Relaxed structures from a DFT study of these cases:
- H2 adsorbed on Si(100)-(2×1), with one H on each dimer atom, carrying the product of MoO2Br2 → MoOBr2(H)* + O* (with what it took from the surface in brackets)
- the reaction MoHOBr2* + H2 → MoH2OBr* + HBr on Si(100)-(2×1), with one H on each dimer atom, carrying the product of MoO2Br2 → MoOBr2(H)* + O* (with what it took from the surface in brackets)
- the reaction MoHOBr2* + H2 → MoH2Br2(OH)* on Si(100)-(2×1), with one H on each dimer atom, carrying the product of MoO2Br2 → MoOBr2(H)* + O* (with what it took from the surface in brackets)

They can include metastable forms and reference structures, such as a clean host or a free molecule. Learned potentials proposed many of the starting structures, and made any amorphous part.

A slab (Br2H24MoO2Si56), relaxed in r2SCAN+rVV10 with the first 32 atoms held:
85
Lattice="10.8715 0 0 0 10.8715 0 0 0 27.5" pbc="T T F"
H 0.806 0.806 6.005
H 6.239 0.804 6
H 1.912 1.912 6.005
H 7.35 1.914 6
H 3.524 3.524 6.005
H 8.957 3.522 6
H 4.63 4.63 6.005
H 10.068 4.632 6
H 0.804 6.239 6
H 6.242 6.242 6.005
H 7.348 7.348 6.005
H 1.914 7.35 6
H 3.522 8.957 6
H 8.959 8.959 6.005
H 4.632 10.068 6
H 10.066 10.066 6.005
Si 0 0 6.928
Si 5.436 0 6.928
Si 2.718 2.718 6.928
Si 8.154 2.718 6.928
Si 0 5.436 6.928
Si 5.436 5.436 6.928
Si 2.718 8.154 6.928
Si 8.154 8.154 6.928
Si 4.077 1.359 8.287
Si 9.513 1.359 8.287
Si 1.359 4.077 8.287
Si 6.795 4.077 8.287
Si 4.077 6.795 8.287
Si 9.513 6.795 8.287
Si 1.359 9.513 8.287
Si 6.795 9.513 8.287
Si 8.136 0.021 9.64
Si 5.457 2.696 9.644
Si 10.862 2.735 9.643
Si 8.166 5.416 9.643
Si 2.693 5.464 9.646
Si 0.025 8.131 9.643
Si 5.412 8.162 9.639
Si 2.735 10.86 9.649
Si 4.076 4.083 10.92
Si 6.774 6.779 10.938
Si 9.519 9.515 10.918
Si 1.375 1.38 10.954
Si 6.798 1.355 11.072
Si 9.521 4.08 11.055
Si 1.36 6.801 11.09
Si 4.065 9.492 11.056
Si 8.145 8.154 12.219
Si 0.013 10.866 12.245
Si 2.738 2.761 12.281
Si 5.42 5.407 12.279
Si 8.183 2.717 12.447
Si 5.433 10.831 12.43
Si 10.851 5.448 12.468
Si 2.712 8.165 12.498
Si 9.598 1.295 13.711
Si 4.023 1.372 13.676
Si 1.396 4.051 13.75
Si 6.774 4.126 13.715
Si 9.418 6.877 13.71
Si 6.864 9.434 13.705
Si 4.154 6.747 13.751
Si 1.278 9.591 13.766
Si 2.217 0.536 14.94
Si 0.503 2.226 14.948
Si 10.313 8.676 14.933
Si 8.634 10.393 14.917
Si 5.218 2.902 14.976
Si 7.655 5.937 14.951
Si 5.964 7.653 14.956
Si 3.01 5.158 15.086
O 4.071 3.962 15.487
H 1.889 6.743 15.672
H 5.842 2.28 16.178
H 2.626 0.237 16.339
H 0.117 2.576 16.346
H 8.051 5.569 16.342
H 5.595 8.045 16.349
H 10.581 8.289 16.342
H 8.25 10.765 16.311
Mo 2.171 6.2 17.254
O 0.755 5.364 17.484
Br 2.247 8.569 17.73
Br 4.117 5.252 18.328

A slab (Br2H26MoO2Si56), relaxed in r2SCAN+rVV10 with the first 32 atoms held:
87
Lattice="10.8715 0 0 0 10.8715 0 0 0 27.5" pbc="T T F"
H 0.806 0.806 6.005
H 6.239 0.804 6
H 1.912 1.912 6.005
H 7.35 1.914 6
H 3.524 3.524 6.005
H 8.957 3.522 6
H 4.63 4.63 6.005
H 10.068 4.632 6
H 0.804 6.239 6
H 6.242 6.242 6.005
H 7.348 7.348 6.005
H 1.914 7.35 6
H 3.522 8.957 6
H 8.959 8.959 6.005
H 4.632 10.068 6
H 10.066 10.066 6.005
Si 0 0 6.928
Si 5.436 0 6.928
Si 2.718 2.718 6.928
Si 8.154 2.718 6.928
Si 0 5.436 6.928
Si 5.436 5.436 6.928
Si 2.718 8.154 6.928
Si 8.154 8.154 6.928
Si 4.077 1.359 8.287
Si 9.513 1.359 8.287
Si 1.359 4.077 8.287
Si 6.795 4.077 8.287
Si 4.077 6.795 8.287
Si 9.513 6.795 8.287
Si 1.359 9.513 8.287
Si 6.795 9.513 8.287
Si 8.134 0.021 9.641
Si 5.459 2.695 9.643
Si 10.861 2.737 9.643
Si 8.166 5.418 9.643
Si 2.694 5.462 9.646
Si 0.024 8.131 9.643
Si 5.413 8.164 9.642
Si 2.736 10.858 9.646
Si 1.374 1.376 10.945
Si 4.078 4.08 10.919
Si 6.776 6.78 10.94
Si 9.516 9.513 10.918
Si 6.798 1.356 11.075
Si 9.52 4.083 11.056
Si 1.358 6.8 11.088
Si 4.067 9.499 11.061
Si 8.148 8.152 12.226
Si 0.009 10.87 12.238
Si 2.74 2.749 12.272
Si 5.421 5.407 12.275
Si 8.183 2.72 12.448
Si 5.431 10.842 12.443
Si 10.85 5.449 12.471
Si 2.712 8.165 12.491
Si 9.597 1.296 13.709
Si 4.022 1.387 13.699
Si 1.395 4.031 13.73
Si 6.774 4.131 13.716
Si 4.149 6.742 13.744
Si 9.423 6.879 13.725
Si 6.861 9.434 13.708
Si 1.278 9.594 13.751
Si 2.216 0.523 14.946
Si 0.506 2.218 14.948
Si 10.318 8.691 14.93
Si 8.631 10.397 14.916
Si 5.212 2.935 14.995
Si 7.653 5.94 14.954
Si 5.956 7.65 14.952
Si 2.986 5.158 15.066
O 4.098 4.029 15.521
H 1.976 6.824 15.572
H 5.833 2.307 16.196
H 2.606 0.186 16.344
H 0.125 2.579 16.343
H 8.03 5.572 16.348
H 5.582 8.036 16.346
H 10.603 8.343 16.347
H 8.253 10.771 16.311
O 0.232 5.586 16.884
Mo 1.785 6.141 17.107
Br 2.297 8.386 17.844
H 9.272 3.786 18.081
Br 3.102 4.609 18.427
H 8.806 3.344 18.453

A slab (Br2H26MoO2Si56), relaxed in r2SCAN+rVV10 with the first 32 atoms held:
87
Lattice="10.8715 0 0 0 10.8715 0 0 0 27.5" pbc="T T F"
H 0.806 0.806 6.005
H 6.239 0.804 6
H 1.912 1.912 6.005
H 7.35 1.914 6
H 3.524 3.524 6.005
H 8.957 3.522 6
H 4.63 4.63 6.005
H 10.068 4.632 6
H 0.804 6.239 6
H 6.242 6.242 6.005
H 7.348 7.348 6.005
H 1.914 7.35 6
H 3.522 8.957 6
H 8.959 8.959 6.005
H 4.632 10.068 6
H 10.066 10.066 6.005
Si 0 0 6.928
Si 5.436 0 6.928
Si 2.718 2.718 6.928
Si 8.154 2.718 6.928
Si 0 5.436 6.928
Si 5.436 5.436 6.928
Si 2.718 8.154 6.928
Si 8.154 8.154 6.928
Si 4.077 1.359 8.287
Si 9.513 1.359 8.287
Si 1.359 4.077 8.287
Si 6.795 4.077 8.287
Si 4.077 6.795 8.287
Si 9.513 6.795 8.287
Si 1.359 9.513 8.287
Si 6.795 9.513 8.287
Si 8.134 0.021 9.641
Si 5.458 2.695 9.643
Si 10.861 2.737 9.643
Si 8.166 5.417 9.643
Si 2.694 5.463 9.646
Si 0.024 8.131 9.643
Si 5.413 8.164 9.641
Si 2.736 10.858 9.647
Si 1.374 1.376 10.947
Si 4.077 4.08 10.919
Si 6.776 6.78 10.939
Si 9.516 9.513 10.919
Si 6.797 1.355 11.075
Si 9.52 4.083 11.055
Si 1.359 6.801 11.089
Si 4.067 9.498 11.061
Si 8.147 8.152 12.226
Si 0.01 10.869 12.239
Si 2.739 2.751 12.274
Si 5.421 5.406 12.274
Si 8.183 2.719 12.447
Si 5.431 10.841 12.443
Si 10.85 5.449 12.47
Si 2.713 8.165 12.493
Si 9.597 1.295 13.71
Si 4.021 1.386 13.697
Si 1.395 4.035 13.733
Si 6.774 4.129 13.714
Si 4.15 6.742 13.744
Si 9.423 6.878 13.722
Si 6.861 9.434 13.708
Si 1.278 9.594 13.755
Si 2.214 0.527 14.947
Si 0.503 2.221 14.949
Si 10.317 8.688 14.931
Si 8.632 10.396 14.917
Si 5.212 2.933 14.993
Si 7.654 5.938 14.952
Si 5.957 7.649 14.953
Si 2.988 5.16 15.069
O 4.098 4.025 15.516
H 1.973 6.82 15.574
H 5.835 2.305 16.193
H 2.607 0.195 16.346
H 0.119 2.583 16.344
H 8.035 5.566 16.345
H 5.584 8.036 16.346
H 10.601 8.334 16.347
H 8.253 10.77 16.311
O 0.275 5.575 16.945
Mo 1.825 6.154 17.122
Br 2.307 8.418 17.818
Br 3.204 4.675 18.441
H 10.274 3.883 18.983
H 10.524 3.527 19.585

A slab (Br2H24MoO2Si56), relaxed in r2SCAN+rVV10 with the first 32 atoms held:
85
Lattice="10.8715 0 0 0 10.8715 0 0 0 27.5" pbc="T T F"
H 0.806 0.806 6.005
H 6.239 0.804 6
H 1.912 1.912 6.005
H 7.35 1.914 6
H 3.524 3.524 6.005
H 8.957 3.522 6
H 4.63 4.63 6.005
H 10.068 4.632 6
H 0.804 6.239 6
H 6.242 6.242 6.005
H 7.348 7.348 6.005
H 1.914 7.35 6
H 3.522 8.957 6
H 8.959 8.959 6.005
H 4.632 10.068 6
H 10.066 10.066 6.005
Si 0 0 6.928
Si 5.436 0 6.928
Si 2.718 2.718 6.928
Si 8.154 2.718 6.928
Si 0 5.436 6.928
Si 5.436 5.436 6.928
Si 2.718 8.154 6.928
Si 8.154 8.154 6.928
Si 4.077 1.359 8.287
Si 9.513 1.359 8.287
Si 1.359 4.077 8.287
Si 6.795 4.077 8.287
Si 4.077 6.795 8.287
Si 9.513 6.795 8.287
Si 1.359 9.513 8.287
Si 6.795 9.513 8.287
Si 8.134 0.021 9.64
Si 5.458 2.695 9.644
Si 10.861 2.736 9.643
Si 8.166 5.417 9.643
Si 2.694 5.463 9.646
Si 0.024 8.131 9.643
Si 5.413 8.164 9.641
Si 2.736 10.858 9.647
Si 1.374 1.377 10.948
Si 4.077 4.081 10.919
Si 6.776 6.78 10.939
Si 9.517 9.513 10.918
Si 6.797 1.355 11.075
Si 9.52 4.083 11.055
Si 1.359 6.801 11.089
Si 4.067 9.497 11.06
Si 8.147 8.152 12.225
Si 0.01 10.869 12.24
Si 2.739 2.752 12.275
Si 5.421 5.407 12.275
Si 8.183 2.719 12.447
Si 5.432 10.84 12.442
Si 10.85 5.449 12.469
Si 2.713 8.165 12.493
Si 9.597 1.295 13.709
Si 4.021 1.385 13.694
Si 1.395 4.037 13.735
Si 6.774 4.129 13.714
Si 4.151 6.742 13.745
Si 9.423 6.878 13.721
Si 6.861 9.434 13.708
Si 1.278 9.594 13.756
Si 2.214 0.528 14.945
Si 0.503 2.221 14.948
Si 10.317 8.686 14.931
Si 8.633 10.395 14.917
Si 5.213 2.929 14.99
Si 7.655 5.938 14.952
Si 5.958 7.649 14.953
Si 2.99 5.16 15.071
O 4.094 4.018 15.513
H 1.96 6.815 15.576
H 5.835 2.303 16.191
H 2.609 0.202 16.344
H 0.117 2.58 16.344
H 8.038 5.567 16.345
H 5.587 8.035 16.347
H 10.598 8.328 16.347
H 8.254 10.768 16.312
O 0.314 5.569 17.012
Mo 1.859 6.17 17.137
Br 2.316 8.451 17.794
Br 3.299 4.74 18.444

A slab (Br2H24MoO2Si56), relaxed in r2SCAN+rVV10 with the first 32 atoms held:
85
Lattice="10.8715 0 0 0 10.8715 0 0 0 27.5" pbc="T T F"
H 0.806 0.806 6.005
H 6.239 0.804 6
H 1.912 1.912 6.005
H 7.35 1.914 6
H 3.524 3.524 6.005
H 8.957 3.522 6
H 4.63 4.63 6.005
H 10.068 4.632 6
H 0.804 6.239 6
H 6.242 6.242 6.005
H 7.348 7.348 6.005
H 1.914 7.35 6
H 3.522 8.957 6
H 8.959 8.959 6.005
H 4.632 10.068 6
H 10.066 10.066 6.005
Si 0 0 6.928
Si 5.436 0 6.928
Si 2.718 2.718 6.928
Si 8.154 2.718 6.928
Si 0 5.436 6.928
Si 5.436 5.436 6.928
Si 2.718 8.154 6.928
Si 8.154 8.154 6.928
Si 4.077 1.359 8.287
Si 9.513 1.359 8.287
Si 1.359 4.077 8.287
Si 6.795 4.077 8.287
Si 4.077 6.795 8.287
Si 9.513 6.795 8.287
Si 1.359 9.513 8.287
Si 6.795 9.513 8.287
Si 8.134 0.021 9.641
Si 5.459 2.695 9.643
Si 10.861 2.737 9.643
Si 8.166 5.417 9.642
Si 2.693 5.462 9.646
Si 0.024 8.131 9.643
Si 5.413 8.165 9.642
Si 2.736 10.858 9.646
Si 1.374 1.375 10.944
Si 4.077 4.079 10.918
Si 6.777 6.781 10.939
Si 9.516 9.513 10.919
Si 6.797 1.356 11.076
Si 9.52 4.084 11.056
Si 1.358 6.8 11.088
Si 4.067 9.5 11.062
Si 8.148 8.151 12.227
Si 0.009 10.87 12.238
Si 2.739 2.747 12.272
Si 5.421 5.406 12.273
Si 8.183 2.72 12.448
Si 5.431 10.844 12.446
Si 10.849 5.449 12.472
Si 2.712 8.165 12.491
Si 9.597 1.295 13.709
Si 4.021 1.389 13.702
Si 1.394 4.029 13.729
Si 6.774 4.131 13.714
Si 4.148 6.741 13.74
Si 9.424 6.878 13.727
Si 6.86 9.434 13.708
Si 1.278 9.595 13.751
Si 2.214 0.523 14.949
Si 10.319 8.691 14.93
Si 8.631 10.396 14.916
Si 0.504 2.218 14.95
Si 5.211 2.94 14.997
Si 7.651 5.939 14.954
Si 5.954 7.649 14.951
Si 2.983 5.158 15.062
O 4.104 4.04 15.523
H 1.975 6.822 15.568
H 5.832 2.312 16.197
H 2.602 0.181 16.347
H 0.119 2.582 16.345
H 8.026 5.567 16.348
H 5.579 8.037 16.344
H 10.608 8.347 16.347
H 8.253 10.771 16.31
O 0.205 5.582 16.84
Mo 1.756 6.125 17.094
Br 2.285 8.356 17.86
Br 3.039 4.567 18.421

A slab (BrH25MoO2Si56), relaxed in r2SCAN+rVV10 with the first 32 atoms held:
85
Lattice="10.8715 0 0 0 10.8715 0 0 0 27.5" pbc="T T F"
H 0.806 0.806 6.005
H 6.239 0.804 6
H 1.912 1.912 6.005
H 7.35 1.914 6
H 3.524 3.524 6.005
H 8.957 3.522 6
H 4.63 4.63 6.005
H 10.068 4.632 6
H 0.804 6.239 6
H 6.242 6.242 6.005
H 7.348 7.348 6.005
H 1.914 7.35 6
H 3.522 8.957 6
H 8.959 8.959 6.005
H 4.632 10.068 6
H 10.066 10.066 6.005
Si 0 0 6.928
Si 5.436 0 6.928
Si 2.718 2.718 6.928
Si 8.154 2.718 6.928
Si 0 5.436 6.928
Si 5.436 5.436 6.928
Si 2.718 8.154 6.928
Si 8.154 8.154 6.928
Si 4.077 1.359 8.287
Si 9.513 1.359 8.287
Si 1.359 4.077 8.287
Si 6.795 4.077 8.287
Si 4.077 6.795 8.287
Si 9.513 6.795 8.287
Si 1.359 9.513 8.287
Si 6.795 9.513 8.287
Si 8.13 0.025 9.643
Si 5.46 2.696 9.646
Si 10.855 2.736 9.642
Si 8.165 5.415 9.644
Si 2.696 5.46 9.645
Si 0.024 8.132 9.641
Si 5.416 8.168 9.643
Si 2.74 10.855 9.641
Si 1.372 1.367 10.93
Si 4.08 4.079 10.92
Si 6.775 6.78 10.939
Si 9.513 9.513 10.915
Si 6.796 1.359 11.087
Si 9.503 4.068 11.063
Si 1.359 6.799 11.082
Si 4.087 9.52 11.066
Si 10.87 0.007 12.231
Si 8.144 8.156 12.225
Si 2.742 2.726 12.252
Si 5.418 5.414 12.278
Si 8.16 2.713 12.485
Si 10.853 5.425 12.451
Si 2.73 8.175 12.462
Si 5.444 10.862 12.485
Si 9.596 1.278 13.736
Si 4.017 1.421 13.732
Si 1.404 4.001 13.692
Si 6.737 4.138 13.749
Si 4.146 6.763 13.729
Si 9.419 6.851 13.692
Si 6.883 9.431 13.737
Si 1.308 9.61 13.71
H 1.346 6.741 14.764
Si 0.505 2.224 14.948
Si 10.393 8.626 14.878
Si 2.209 0.528 14.952
Si 2.904 5.227 15.027
Si 7.652 5.945 14.958
Si 5.952 7.649 14.962
Si 8.681 10.351 14.964
Si 5.12 3.027 15.062
O 4.011 4.126 15.609
H 2.585 0.165 16.346
H 5.739 2.397 16.26
H 0.128 2.609 16.338
H 8.055 5.583 16.347
H 10.794 8.221 16.309
H 5.581 8.033 16.354
H 8.319 10.71 16.366
Mo 1.428 6.647 16.451
O 0.217 5.59 16.893
H 2.726 5.673 16.964
Br 2.562 8.379 17.774

A slab (Br2H26MoO2Si56), relaxed in r2SCAN+rVV10 with the first 32 atoms held:
87
Lattice="10.8715 0 0 0 10.8715 0 0 0 27.5" pbc="T T F"
H 0.806 0.806 6.005
H 6.239 0.804 6
H 1.912 1.912 6.005
H 7.35 1.914 6
H 3.524 3.524 6.005
H 8.957 3.522 6
H 4.63 4.63 6.005
H 10.068 4.632 6
H 0.804 6.239 6
H 6.242 6.242 6.005
H 7.348 7.348 6.005
H 1.914 7.35 6
H 3.522 8.957 6
H 8.959 8.959 6.005
H 4.632 10.068 6
H 10.066 10.066 6.005
Si 0 0 6.928
Si 5.436 0 6.928
Si 2.718 2.718 6.928
Si 8.154 2.718 6.928
Si 0 5.436 6.928
Si 5.436 5.436 6.928
Si 2.718 8.154 6.928
Si 8.154 8.154 6.928
Si 4.077 1.359 8.287
Si 9.513 1.359 8.287
Si 1.359 4.077 8.287
Si 6.795 4.077 8.287
Si 4.077 6.795 8.287
Si 9.513 6.795 8.287
Si 1.359 9.513 8.287
Si 6.795 9.513 8.287
Si 8.134 0.021 9.641
Si 5.459 2.695 9.643
Si 10.861 2.737 9.643
Si 8.166 5.417 9.643
Si 2.693 5.462 9.646
Si 0.024 8.131 9.643
Si 5.413 8.164 9.642
Si 2.736 10.858 9.646
Si 1.374 1.376 10.945
Si 4.077 4.08 10.919
Si 6.777 6.781 10.939
Si 9.516 9.513 10.918
Si 6.797 1.356 11.076
Si 9.52 4.084 11.056
Si 1.358 6.8 11.088
Si 4.067 9.499 11.061
Si 8.148 8.151 12.227
Si 0.009 10.87 12.238
Si 2.739 2.749 12.274
Si 5.421 5.406 12.273
Si 8.183 2.72 12.447
Si 5.431 10.843 12.445
Si 10.85 5.449 12.472
Si 2.712 8.165 12.491
Si 9.597 1.295 13.709
Si 4.021 1.387 13.701
Si 1.395 4.031 13.732
Si 6.774 4.131 13.714
Si 4.149 6.741 13.741
Si 9.423 6.879 13.726
Si 6.86 9.434 13.708
Si 1.278 9.594 13.751
Si 2.214 0.523 14.948
Si 10.319 8.69 14.931
Si 8.631 10.396 14.916
Si 0.504 2.218 14.951
Si 5.212 2.937 14.995
Si 7.652 5.939 14.953
Si 5.955 7.649 14.952
Si 2.986 5.159 15.065
O 4.103 4.036 15.52
H 1.991 6.836 15.587
H 5.834 2.31 16.195
H 2.603 0.182 16.346
H 0.118 2.58 16.345
H 8.03 5.567 16.347
H 5.58 8.035 16.345
H 10.607 8.345 16.347
H 8.254 10.77 16.311
O 0.231 5.596 16.879
Mo 1.785 6.138 17.113
Br 2.299 8.378 17.866
Br 3.091 4.589 18.426
H 4.656 10.767 22.795
H 4.986 10.128 22.976

A slab (Br2H26MoO2Si56), relaxed in r2SCAN+rVV10 with the first 32 atoms held:
87
Lattice="10.8715 0 0 0 10.8715 0 0 0 27.5" pbc="T T F"
H 0.806 0.806 6.005
H 6.239 0.804 6
H 1.912 1.912 6.005
H 7.35 1.914 6
H 3.524 3.524 6.005
H 8.957 3.522 6
H 4.63 4.63 6.005
H 10.068 4.632 6
H 0.804 6.239 6
H 6.242 6.242 6.005
H 7.348 7.348 6.005
H 1.914 7.35 6
H 3.522 8.957 6
H 8.959 8.959 6.005
H 4.632 10.068 6
H 10.066 10.066 6.005
Si 0 0 6.928
Si 5.436 0 6.928
Si 2.718 2.718 6.928
Si 8.154 2.718 6.928
Si 0 5.436 6.928
Si 5.436 5.436 6.928
Si 2.718 8.154 6.928
Si 8.154 8.154 6.928
Si 4.077 1.359 8.287
Si 9.513 1.359 8.287
Si 1.359 4.077 8.287
Si 6.795 4.077 8.287
Si 4.077 6.795 8.287
Si 9.513 6.795 8.287
Si 1.359 9.513 8.287
Si 6.795 9.513 8.287
Si 8.134 0.022 9.641
Si 5.46 2.695 9.643
Si 10.86 2.737 9.643
Si 8.165 5.417 9.643
Si 2.694 5.462 9.646
Si 0.024 8.132 9.643
Si 5.413 8.163 9.642
Si 2.735 10.858 9.646
Si 1.372 1.375 10.945
Si 4.079 4.081 10.918
Si 6.776 6.779 10.941
Si 9.516 9.514 10.919
Si 6.8 1.358 11.076
Si 9.519 4.082 11.056
Si 1.358 6.799 11.087
Si 4.067 9.498 11.06
Si 0.008 0 12.241
Si 8.147 8.152 12.224
Si 2.739 2.749 12.268
Si 5.422 5.404 12.279
Si 5.433 10.842 12.44
Si 8.184 2.72 12.454
Si 10.848 5.449 12.47
Si 2.712 8.164 12.489
Si 9.598 1.296 13.718
Si 4.021 1.386 13.691
Si 1.395 4.031 13.727
Si 6.776 4.129 13.725
Si 4.147 6.742 13.743
Si 9.422 6.879 13.722
Si 6.861 9.436 13.705
Si 1.278 9.592 13.75
Si 2.221 0.519 14.942
Si 0.515 2.215 14.948
Si 5.952 7.654 14.949
Si 10.318 8.688 14.93
Si 8.631 10.394 14.919
Si 5.205 2.933 14.993
Si 7.65 5.947 14.955
Si 2.982 5.159 15.065
O 4.095 4.031 15.516
H 1.972 6.822 15.578
H 5.807 2.293 16.196
H 2.614 0.183 16.34
H 0.158 2.577 16.349
H 5.58 8.043 16.342
H 10.604 8.337 16.345
H 8.249 10.758 16.315
H 8.03 5.596 16.353
O 0.232 5.576 16.895
H 8.74 3.027 17.104
Mo 1.784 6.135 17.112
H 8.059 2.735 17.16
Br 2.29 8.381 17.85
Br 3.112 4.606 18.427

A slab (Br2H24MoO2Si56), relaxed in r2SCAN+rVV10 with the first 32 atoms held:
85
Lattice="10.8715 0 0 0 10.8715 0 0 0 27.5" pbc="T T F"
H 0.806 0.806 6.005
H 6.239 0.804 6
H 1.912 1.912 6.005
H 7.35 1.914 6
H 3.524 3.524 6.005
H 8.957 3.522 6
H 4.63 4.63 6.005
H 10.068 4.632 6
H 0.804 6.239 6
H 6.242 6.242 6.005
H 7.348 7.348 6.005
H 1.914 7.35 6
H 3.522 8.957 6
H 8.959 8.959 6.005
H 4.632 10.068 6
H 10.066 10.066 6.005
Si 0 0 6.928
Si 5.436 0 6.928
Si 2.718 2.718 6.928
Si 8.154 2.718 6.928
Si 0 5.436 6.928
Si 5.436 5.436 6.928
Si 2.718 8.154 6.928
Si 8.154 8.154 6.928
Si 4.077 1.359 8.287
Si 9.513 1.359 8.287
Si 1.359 4.077 8.287
Si 6.795 4.077 8.287
Si 4.077 6.795 8.287
Si 9.513 6.795 8.287
Si 1.359 9.513 8.287
Si 6.795 9.513 8.287
Si 8.135 0.021 9.641
Si 5.458 2.695 9.644
Si 10.861 2.736 9.643
Si 8.166 5.417 9.642
Si 2.693 5.463 9.646
Si 0.024 8.131 9.643
Si 5.413 8.164 9.641
Si 2.735 10.859 9.647
Si 1.374 1.377 10.948
Si 4.077 4.081 10.918
Si 6.776 6.78 10.938
Si 9.517 9.513 10.919
Si 6.798 1.355 11.075
Si 9.52 4.082 11.055
Si 1.359 6.801 11.089
Si 4.066 9.497 11.06
Si 8.146 8.152 12.224
Si 0.011 10.868 12.241
Si 2.738 2.754 12.275
Si 5.422 5.406 12.274
Si 8.183 2.719 12.448
Si 5.432 10.839 12.441
Si 10.849 5.449 12.469
Si 2.712 8.165 12.494
Si 9.597 1.294 13.71
Si 4.021 1.385 13.692
Si 1.394 4.039 13.735
Si 6.773 4.129 13.715
Si 4.152 6.742 13.743
Si 9.422 6.877 13.72
Si 6.862 9.434 13.708
Si 1.279 9.594 13.758
Si 2.215 0.53 14.945
Si 0.503 2.223 14.949
Si 10.318 8.684 14.932
Si 8.633 10.394 14.917
Si 5.21 2.929 14.99
Si 7.654 5.937 14.952
Si 5.959 7.649 14.953
Si 2.991 5.164 15.072
O 4.09 4.016 15.511
H 1.958 6.819 15.576
H 5.83 2.303 16.192
H 2.612 0.209 16.344
H 0.118 2.58 16.345
H 8.038 5.567 16.345
H 5.584 8.033 16.347
H 10.596 8.321 16.347
H 8.254 10.766 16.312
O 0.334 5.56 17.038
Mo 1.873 6.18 17.14
Br 2.295 8.469 17.791
Br 3.36 4.79 18.434
